Relaxed surfaces of BiPbFeTiO6 (R3)

Miller indices refer to the conventional cell with roughly a = 5.6 Å, c = 13.9 Å. A slab's termination, or an adsorbate's site, needn't be the most stable one. Unless it was free, the lattice is the bulk crystal's, which may come from another functional.

A (01-12) slab (6 Bi, 6 Fe, 36 O, 6 Pb and 6 Ti atoms), relaxed in r2SCAN+U with the first 20 atoms held:
60
Lattice="5.657 0 0 0 11.1572 0 0 0 24.8633" pbc="T T F"
O 2.435 0.211 11.322
O 2.435 5.789 11.322
O 5.333 2.444 11.386
O 5.333 8.023 11.386
Pb 2.855 2.789 11.554
Pb 2.855 8.368 11.554
Bi 0.183 0 11.662
Bi 0.183 5.579 11.662
O 1.205 4.121 13.098
O 4.181 4.303 13.05
O 1.205 9.699 13.098
O 4.181 9.882 13.05
O 0.997 1.247 13.398
Ti 5.508 2.789 13.391
O 0.997 6.826 13.398
Ti 5.508 8.368 13.391
Fe 2.776 0 13.458
O 3.84 1.621 13.542
Fe 2.776 5.579 13.458
O 3.84 7.199 13.542
O 5.179 3.215 7.511
O 2.437 5.083 7.524
Pb 0.077 5.502 7.525
O 5.179 8.794 7.511
O 2.437 10.662 7.524
Pb 0.077 11.081 7.525
Bi 3.038 2.958 7.671
Bi 3.038 8.536 7.671
O 4.142 1.161 9.134
O 1.449 1.639 9.086
O 4.142 6.739 9.134
O 1.449 7.218 9.086
Ti 2.658 0.079 9.37
Fe 5.569 2.807 9.427
Ti 2.658 5.658 9.37
Fe 5.569 8.386 9.427
O 3.592 3.888 9.532
O 3.592 9.466 9.532
O 0.774 4.569 9.601
O 0.774 10.147 9.601
O 5.37 2.978 15.344
O 5.37 8.557 15.344
O 2.599 5.332 15.395
O 2.599 10.911 15.395
Pb 5.652 0.031 15.475
Pb 5.652 5.609 15.475
Bi 3.038 2.63 15.756
Bi 3.038 8.209 15.756
O 4.119 1.317 17.124
O 1.415 1.488 17.147
O 4.119 6.896 17.124
O 1.415 7.067 17.147
Fe 0.018 2.824 17.25
Ti 2.677 5.424 17.201
Fe 0.018 8.403 17.25
Ti 2.677 11.003 17.201
O 3.946 4.042 17.379
O 3.946 9.62 17.379
O 1.193 4.319 17.489
O 1.193 9.897 17.489

A (01-12) slab (6 Bi, 6 Fe, 36 O, 6 Pb and 6 Ti atoms), relaxed in r2SCAN+U with the first 24 atoms held:
60
Lattice="5.657 0 0 0 11.1572 0 0 0 26.6151" pbc="T T F"
Pb 5.606 0 11.213
Pb 5.606 5.579 11.213
Bi 2.934 2.789 11.322
Bi 2.934 8.368 11.322
O 1.274 1.514 12.71
O 1.274 7.092 12.71
O 3.955 1.331 12.757
O 3.955 6.91 12.757
Ti 2.601 0 13.05
Fe 5.527 2.789 13.117
O 3.748 4.037 13.057
Ti 2.601 5.579 13.05
Fe 5.527 8.368 13.117
O 3.748 9.615 13.057
O 0.934 4.41 13.201
O 0.934 9.988 13.201
O 2.435 0.211 14.953
O 5.333 2.444 15.017
O 2.435 5.789 14.953
O 5.333 8.023 15.017
Pb 2.855 2.789 15.185
Pb 2.855 8.368 15.185
Bi 0.183 0 15.293
Bi 0.183 5.579 15.293
Bi 4.907 11.07 7.39
O 3.011 0.719 7.868
O 0.025 1.429 8.599
O 3.941 9.499 8.604
O 0.767 9.732 8.581
O 3.836 4.087 8.834
O 1.084 4.292 8.915
Fe 2.4 10.578 8.99
Ti 5.371 3.191 9.096
Fe 2.581 5.538 9.249
Ti 5.399 8.171 9.267
O 3.961 6.944 9.43
O 1.157 7.037 9.353
O 2.402 10.822 10.943
O 5.164 2.927 10.978
O 5.232 8.675 11.046
O 2.465 5.125 11.123
O 4.219 4.337 16.565
O 1.224 4.01 16.677
O 1.239 9.726 16.69
O 4.245 9.955 16.826
Ti 5.508 2.838 16.974
O 0.719 1.165 17.129
Fe 2.85 5.615 17.05
O 0.974 6.621 17.141
O 3.921 7.152 17.156
Ti 5.414 8.386 17.193
Fe 2.711 11.052 17.227
O 3.598 1.803 17.272
O 5.26 3.24 18.89
O 2.582 4.802 18.852
O 0.075 8.621 18.906
O 2.415 0.033 19.049
Bi 3.198 2.731 19.137
Pb 0.419 5.588 19.106
Pb 0.247 10.874 19.177

A (02-21) slab (10 Bi, 10 Fe, 60 O, 10 Pb and 10 Ti atoms), relaxed in r2SCAN+U with the first 34 atoms held:
100
Lattice="9.843 0 0 3.1617 10.6999 0 0 0 26.5266" pbc="T T F"
O 0.49 1.433 11.31
O 2.071 6.783 11.31
Ti 8.613 0.364 11.56
Ti 10.193 5.714 11.56
O 8.757 4.53 12.036
O 10.337 9.88 12.036
O 3.128 2.204 12.144
Pb 3.399 4.813 12.11
O 4.709 7.554 12.144
Pb 4.98 10.163 12.11
O 7.93 1.953 12.396
O 9.511 7.303 12.396
Fe 6.831 3.799 12.73
Fe 8.412 9.148 12.73
O 4.75 0.286 13.102
O 6.33 5.636 13.102
Bi 9.811 2.918 13.268
O 11.056 5.099 13.305
Bi 11.392 8.268 13.268
O 12.637 10.449 13.305
O 5.412 2.888 13.691
O 6.993 8.238 13.691
Ti 3.691 1.818 13.94
Ti 5.272 7.168 13.94
O 2.254 0.635 14.416
O 3.835 5.984 14.416
Pb 6.74 0.917 14.491
O 8.05 3.658 14.524
Pb 8.321 6.267 14.491
O 9.63 9.008 14.524
O 3.009 3.408 14.776
O 4.59 8.758 14.776
Fe 1.91 5.253 15.11
Fe 3.49 10.603 15.11
O 8.251 0.544 7.118
O 9.832 5.894 7.118
Pb 3.229 1.693 7.502
Pb 4.81 7.043 7.502
O 4.211 4.823 7.601
O 5.792 10.173 7.601
Fe 6.816 1.03 8.141
Fe 8.397 6.38 8.141
O 6.322 2.821 8.297
O 7.903 8.171 8.297
Bi 9.844 0.114 8.448
Bi 11.425 5.464 8.448
O 1.154 1.976 8.554
O 2.735 7.326 8.554
O 5.217 0.162 8.651
O 6.798 5.512 8.651
Ti 5.182 4.212 8.961
Ti 6.763 9.562 8.961
O 3.805 2.907 9.544
O 5.386 8.257 9.544
O 8.054 0.872 9.743
O 9.635 6.222 9.743
Pb 8.21 3.434 9.758
Pb 9.791 8.784 9.758
O 2.984 0.435 10.099
O 4.565 5.785 10.099
Fe 1.881 2.344 10.363
Fe 3.462 7.693 10.363
O 1.392 4.205 10.662
O 2.973 9.555 10.663
Bi 4.794 1.312 10.89
O 6.263 3.79 10.871
Bi 6.374 6.662 10.89
O 7.844 9.14 10.871
O 9.774 1.818 15.353
O 11.355 7.168 15.353
Bi 4.973 4.364 15.54
Bi 6.553 9.714 15.54
O 4.51 1.157 15.641
O 6.091 6.507 15.641
O 10.433 4.591 16.405
O 12.014 9.941 16.405
Ti 8.316 3.233 16.492
Ti 9.897 8.583 16.492
O 3.272 5.207 16.748
O 4.853 10.557 16.747
O 6.917 2.103 16.762
O 8.498 7.453 16.762
Pb 1.7 2.382 16.885
Pb 3.281 7.732 16.885
O 7.736 4.801 17.176
O 9.316 10.15 17.176
Fe 5.162 1.25 17.431
Fe 6.743 6.6 17.431
O 9.371 2.306 17.892
O 4.527 3.064 17.912
O 10.952 7.656 17.892
O 6.108 8.414 17.911
Bi 8.677 0.33 18.296
Bi 10.258 5.68 18.296
Ti 3.905 4.695 18.416
Ti 5.486 10.045 18.416
O 3.736 0.465 18.482
O 5.317 5.815 18.482
O 2.237 4.976 19.167
O 3.817 10.326 19.167

A (10-14) slab (8 Bi, 8 Fe, 48 O, 8 Pb and 8 Ti atoms), relaxed in r2SCAN+U with the first 32 atoms held:
80
Lattice="9.7079 0 0 3.2964 9.1311 0 0 0 25.8634" pbc="T T F"
O 9.723 0.268 11.294
O 6.517 4.833 11.294
O 3.531 2.058 11.363
O 10.033 6.624 11.363
Ti 1.69 1.187 11.498
Ti 8.192 5.752 11.498
Fe 4.885 3.43 11.593
Fe 11.387 7.995 11.593
Pb 8.044 2.24 11.71
Pb 4.838 6.805 11.71
Bi 11.204 4.459 11.864
Bi 7.998 9.024 11.864
O 9.054 4.473 12.644
O 5.848 9.039 12.644
O 7.074 0.13 12.656
O 3.868 4.696 12.656
O 1.143 2.429 12.858
O 7.645 6.995 12.858
O 5.928 2.604 13.006
O 2.723 7.17 13.006
O 4.823 0.236 14.122
O 11.326 4.802 14.122
O 8.34 2.026 14.191
O 5.134 6.592 14.191
Ti 6.498 1.155 14.326
Ti 3.293 5.72 14.326
Fe 9.693 3.398 14.421
Fe 6.487 7.963 14.421
Pb 3.145 2.208 14.538
Pb 9.647 6.774 14.538
Bi 6.305 4.427 14.692
Bi 12.807 8.992 14.692
O 5.861 2.687 7.644
O 2.655 7.252 7.646
O 4.871 0.156 8.483
O 8.586 2.068 8.494
O 11.368 4.721 8.482
O 5.388 6.637 8.492
Ti 6.344 1.362 8.708
Ti 3.132 5.923 8.709
Pb 3.302 2.347 8.864
Fe 9.826 3.498 8.935
Pb 9.8 6.917 8.864
Fe 6.624 8.066 8.935
Bi 9.522 0.057 8.952
Bi 6.316 4.627 8.951
O 4.279 4.387 9.61
O 10.782 8.949 9.614
O 2.306 0.173 9.83
O 8.807 4.738 9.831
O 5.99 2.269 10.221
O 1.167 2.574 10.171
O 2.783 6.832 10.222
O 7.671 7.141 10.172
O 2.068 0.123 15.346
O 8.57 4.687 15.347
O 4.091 4.396 15.484
O 10.592 8.962 15.484
O 5.975 2.376 15.698
O 2.77 6.942 15.697
O 1.041 2.735 15.895
O 7.544 7.3 15.894
O 9.614 0.208 16.898
O 3.393 1.902 16.928
O 6.409 4.775 16.898
O 9.897 6.466 16.927
Fe 4.764 3.264 17.032
Fe 11.266 7.83 17.032
Ti 1.797 0.821 17.187
Ti 8.301 5.387 17.187
Bi 1.5 3.844 17.689
Bi 8.001 8.412 17.687
O 9.116 4.11 18.113
O 5.908 8.674 18.111
Pb 8.373 1.574 18.271
Pb 5.172 6.136 18.279
O 1.09 1.969 18.545
O 4.251 4.088 18.543
O 7.594 6.536 18.545
O 10.748 8.658 18.539

A (0001) slab (6 Bi, 6 Fe, 36 O, 6 Pb and 6 Ti atoms), relaxed in r2SCAN+U with the first 20 atoms held:
60
Lattice="5.5786 0 0 0 9.6624 0 0 0 27.6329" pbc="T T F"
Fe 0 3.221 12.001
Fe 2.789 8.052 12.001
O 0.345 1.549 12.923
O 3.958 3.758 12.923
O 1.276 4.356 12.923
O 3.134 6.38 12.923
O 1.169 8.589 12.923
O 4.065 9.187 12.923
Bi 2.789 1.61 13.497
Bi 0 6.442 13.497
Ti 0 0 14.208
Ti 2.789 4.831 14.208
O 1.542 0.647 15.154
O 4.247 1.012 15.154
O 2.579 3.172 15.154
O 4.331 5.478 15.154
O 1.458 5.843 15.154
O 5.368 8.004 15.154
Pb 0 3.221 15.632
Pb 2.789 8.052 15.632
Fe 2.791 4.828 7.845
Fe 0.001 9.66 7.848
O 3.889 0.488 8.197
O 1.267 1.22 8.198
O 3.209 3.12 8.197
O 1.102 5.32 8.198
O 4.057 6.051 8.199
O 0.419 7.951 8.196
Bi 0.002 3.218 8.86
Bi 2.79 8.049 8.859
Ti 2.79 1.607 9.483
Ti 0.001 6.44 9.483
O 4.323 2.247 10.449
O 1.469 2.619 10.449
O 1.534 7.078 10.449
O 4.258 7.45 10.449
O 2.574 9.625 10.45
O 5.364 4.794 10.45
Pb 2.79 4.83 11.106
Pb 0.001 9.661 11.106
Fe 2.79 1.609 16.738
Fe 0 6.441 16.738
O 1.092 2.072 17.518
O 4.037 2.851 17.518
O 0.448 4.741 17.517
O 3.882 6.903 17.518
O 1.248 7.683 17.518
O 3.239 9.572 17.517
Bi 2.788 4.83 18.352
Bi 0.002 9.661 18.353
Ti 5.577 3.22 18.862
Ti 2.791 8.051 18.862
O 4.913 1.672 19.749
O 1.675 3.419 19.748
O 4.569 4.573 19.748
O 2.123 6.503 19.748
O 4.466 8.25 19.749
O 1.782 9.405 19.748
Pb 2.789 1.611 20.668
Pb 0.001 6.441 20.668
